Relaxed structures: F-43m CdTe(110) on I41/a HfGeO4(001)

3 cells of CdTe(110) on 4 of HfGeO4(001), with [001] along [110]; the film is strained by +5.0% and −1.0% in the plane and −2.2% along its normal. The learned potential PET-MAD placed the film on the substrate, for up to three pairs of terminations. DFT then relaxed up to 6 Å on each side of the interface, with the rest of the substrate held and the rest of the film rigid, and the same atoms of each slab alone.

The interface (30 Cd, 28 Ge, 28 Hf, 112 O and 30 Te atoms), relaxed in r2SCAN+rVV10:
228
Lattice="4.8456 4.8456 0 -9.6912 9.6912 0 0 0 53.76" pbc="T T F"
O 1.048 1.24 6.708
O -1.05 3.604 6.708
O -3.797 6.085 6.708
O 1.048 6.085 6.708
O -5.896 8.45 6.708
O -1.05 8.45 6.708
O -3.797 10.931 6.708
O -5.896 13.295 6.708
Ge 0 4.843 7.427
Ge -4.845 9.689 7.427
Ge 0 9.689 7.427
Ge -4.845 14.535 7.427
Hf 2.422 2.421 7.684
Hf -2.424 7.267 7.684
Hf 2.422 7.267 7.684
Hf -2.424 12.113 7.684
O -3.602 3.966 8.377
O 1.244 3.966 8.377
O -1.242 5.724 8.377
O 3.603 5.724 8.377
O -8.447 8.812 8.377
O -3.602 8.812 8.377
O -6.088 10.57 8.377
O -1.242 10.57 8.377
O 1.32 1.579 9.399
O -1.321 3.266 9.4
O -3.525 6.425 9.399
O 1.32 6.425 9.399
O -6.166 8.111 9.4
O -1.321 8.111 9.4
O -3.525 11.271 9.399
O -6.166 12.957 9.4
Ge 0 2.422 10.216
Hf -2.423 4.844 10.211
Hf 2.423 4.844 10.211
Ge -4.846 7.268 10.216
Ge 0 7.268 10.216
Hf -7.268 9.69 10.211
Hf -2.423 9.69 10.211
Ge -4.846 12.114 10.216
O -0.841 1.115 11.066
O 0.842 3.731 11.066
O -5.686 5.961 11.066
O -0.841 5.961 11.066
O -4.003 8.576 11.066
O 0.842 8.576 11.066
O -5.686 10.806 11.066
O -4.003 13.422 11.066
O -1.584 3.724 11.98
O 3.261 3.724 11.98
O -3.261 5.968 11.98
O 1.584 5.968 11.98
O -6.43 8.569 11.98
O -1.584 8.569 11.98
O -8.107 10.813 11.98
O -3.261 10.813 11.98
Hf 0 0 12.844
Ge -2.423 2.423 12.844
Ge 2.423 2.423 12.844
Hf -4.846 4.846 12.844
Hf 0 4.846 12.844
Ge -7.268 7.268 12.844
Ge -2.423 7.268 12.844
Hf -4.846 9.691 12.844
O -1.122 1.584 13.707
O 1.122 3.261 13.707
O -5.968 6.43 13.707
O -1.122 6.43 13.707
O -3.724 8.107 13.707
O 1.122 8.107 13.707
O -5.967 11.275 13.707
O -3.724 12.953 13.707
O -1.122 4.007 14.594
O 3.724 4.007 14.594
O -3.724 5.684 14.594
O 1.122 5.684 14.594
O -5.967 8.853 14.594
O -1.122 8.853 14.594
O -8.569 10.53 14.594
O -3.724 10.53 14.594
Hf 0 2.423 15.457
Ge -2.423 4.846 15.457
Ge 2.423 4.846 15.457
Hf -4.846 7.268 15.457
Hf 0 7.268 15.457
Ge -7.268 9.691 15.457
Ge -2.423 9.691 15.457
Hf -4.846 12.114 15.457
O -3.261 3.545 16.32
O 1.584 3.545 16.32
O -1.584 6.147 16.32
O 3.261 6.147 16.32
O -8.107 8.39 16.32
O -3.261 8.39 16.32
O -6.43 10.992 16.32
O -1.584 10.992 16.32
O 0.839 1.301 17.207
O -0.839 3.545 17.207
O -4.007 6.147 17.207
O 0.839 6.147 17.207
O -5.684 8.39 17.207
O -0.839 8.39 17.207
O -4.007 10.992 17.207
O -5.684 13.236 17.207
Ge 0 0 18.07
Hf -2.423 2.423 18.07
Hf 2.423 2.423 18.07
Ge -4.846 4.846 18.07
Ge 0 4.846 18.07
Hf -7.268 7.268 18.07
Hf -2.423 7.268 18.07
Ge -4.846 9.691 18.07
O -3.548 4.013 18.937
O 1.305 4.016 18.921
O -1.298 5.688 18.934
O 3.534 5.68 18.912
O -8.385 8.851 18.917
O -3.543 8.855 18.929
O -6.144 10.526 18.926
O -1.302 10.521 18.929
O 1.3 1.585 19.806
O -1.308 3.272 19.831
O -3.528 11.269 19.843
O -6.153 12.953 19.83
O -3.539 6.43 19.885
O 1.297 6.439 19.859
O -6.133 8.099 19.851
O -1.314 8.111 19.873
Ge 0.005 2.429 20.668
Hf -2.43 4.84 20.722
Hf 2.42 4.853 20.678
Ge -4.85 7.26 20.747
Ge -0.003 7.279 20.725
Hf -7.258 9.691 20.678
Hf -2.419 9.694 20.708
Ge -4.841 12.115 20.672
O -0.848 1.106 21.465
O 0.84 3.753 21.491
O -5.668 10.797 21.503
O -4.002 13.435 21.478
O -5.692 5.922 21.55
O -0.85 5.963 21.554
O -3.987 8.589 21.552
O 0.824 8.602 21.556
O -8.148 10.878 22.405
O -1.536 3.679 22.49
O 3.298 3.68 22.499
O 1.562 6.009 22.545
O -6.373 8.527 22.49
O -3.332 6.034 22.624
O -1.552 8.484 22.63
O -3.308 10.891 22.564
Hf 0.007 0.025 23.17
Hf 0.018 4.826 23.229
Hf -4.852 9.717 23.237
Hf -0.026 9.671 23.347
Ge 2.399 2.413 23.378
Ge -2.385 2.421 23.466
Ge -7.264 7.313 23.48
Ge -2.441 7.255 23.576
O -1.062 1.452 24.12
O 1.141 3.381 24.14
O -3.618 13.284 24.14
O -6.012 6.326 24.217
O 1.256 8.294 24.222
O -6.113 11.05 24.154
O -1.223 6.128 24.301
O -3.71 8.315 24.305
Te -0.986 8.727 26.486
Te 2.016 5.257 26.596
Te -4.348 11.603 26.683
Cd -0.633 6.026 26.869
Cd -3.694 8.934 26.918
Cd -6.963 12.337 27.215
Te -1.978 4.467 28.802
Cd 3.183 6.484 28.813
Cd -4.771 4.833 28.918
Te -5.19 7.617 28.863
Cd -7.993 7.995 28.856
Te -8.54 10.798 28.909
Te 2.036 5.219 31.117
Cd -0.78 5.632 31.118
Te -1.195 8.449 31.117
Cd -4.01 8.862 31.118
Te -4.425 11.679 31.117
Cd -7.241 12.093 31.118
Cd -1.587 1.594 33.375
Te -2.002 4.411 33.375
Cd -4.818 4.824 33.375
Te -5.233 7.641 33.375
Cd -8.048 8.055 33.375
Te -8.463 10.872 33.375
Te 2.036 5.219 35.632
Cd -0.78 5.632 35.633
Te -1.195 8.449 35.632
Cd -4.01 8.862 35.633
Te -4.425 11.679 35.632
Cd -7.241 12.093 35.633
Cd -1.587 1.594 37.89
Te -2.002 4.411 37.89
Cd -4.818 4.824 37.89
Te -5.233 7.641 37.89
Cd -8.048 8.055 37.89
Te -8.463 10.872 37.89
Te 2.036 5.219 40.147
Cd -0.78 5.632 40.148
Te -1.195 8.449 40.147
Cd -4.01 8.862 40.148
Te -4.425 11.679 40.147
Cd -7.241 12.093 40.148
Cd -1.587 1.594 42.405
Te -2.002 4.411 42.405
Cd -4.818 4.824 42.405
Te -5.233 7.641 42.405
Cd -8.048 8.055 42.405
Te -8.463 10.872 42.405
Te 2.017 5.182 44.631
Te -1.214 8.412 44.631
Te -4.444 11.643 44.631
Cd -0.805 5.589 44.737
Cd -4.035 8.819 44.737
Cd -7.265 12.05 44.737
Cd -1.232 1.916 46.269
Cd -4.462 5.146 46.269
Cd -7.692 8.376 46.269
Te -1.899 4.482 47.075
Te -5.129 7.712 47.075
Te -8.359 10.943 47.075

The strained slab of F-43m CdTe(110) alone (30 Cd and 30 Te atoms), relaxed in r2SCAN+rVV10:
60
Lattice="4.8456 4.8456 0 -9.6912 9.6912 0 0 0 34.56" pbc="T T F"
Te 2.144 5.33 6.967
Te -1.088 8.559 6.971
Te -4.319 11.791 6.97
Cd -0.421 5.993 7.775
Cd -3.652 9.224 7.776
Cd -6.882 12.454 7.775
Cd 3.238 6.438 9.305
Cd 0.008 9.669 9.306
Cd -3.223 12.899 9.306
Te -2.018 4.414 9.414
Te -5.248 7.644 9.414
Te -8.479 10.875 9.414
Te 2.039 5.259 11.635
Cd -0.777 5.672 11.635
Te -1.191 8.489 11.635
Cd -4.007 8.902 11.635
Te -4.422 11.72 11.635
Cd -7.237 12.133 11.635
Cd -1.584 1.634 13.893
Te -1.999 4.451 13.892
Cd -4.814 4.864 13.893
Te -5.229 7.682 13.892
Cd -8.045 8.095 13.893
Te -8.46 10.912 13.892
Te 2.039 5.259 16.15
Cd -0.777 5.672 16.151
Te -1.191 8.489 16.15
Cd -4.007 8.902 16.151
Te -4.422 11.72 16.15
Cd -7.237 12.133 16.151
Cd -1.584 1.634 18.408
Te -1.999 4.451 18.407
Cd -4.814 4.864 18.408
Te -5.229 7.682 18.407
Cd -8.045 8.095 18.408
Te -8.46 10.912 18.407
Te 2.039 5.259 20.665
Cd -0.777 5.672 20.666
Te -1.191 8.489 20.665
Cd -4.007 8.902 20.666
Te -4.422 11.72 20.665
Cd -7.237 12.133 20.666
Cd -1.584 1.634 22.923
Te -1.999 4.451 22.923
Cd -4.814 4.864 22.923
Te -5.229 7.682 22.923
Cd -8.045 8.095 22.923
Te -8.46 10.912 22.923
Te 2.02 5.222 25.148
Te -1.21 8.452 25.148
Te -4.441 11.683 25.148
Cd -0.801 5.629 25.254
Cd -4.032 8.86 25.254
Cd -7.262 12.09 25.254
Cd -1.228 1.956 26.787
Cd -4.459 5.186 26.787
Cd -7.689 8.416 26.787
Te -1.895 4.522 27.593
Te -5.126 7.753 27.593
Te -8.356 10.983 27.593
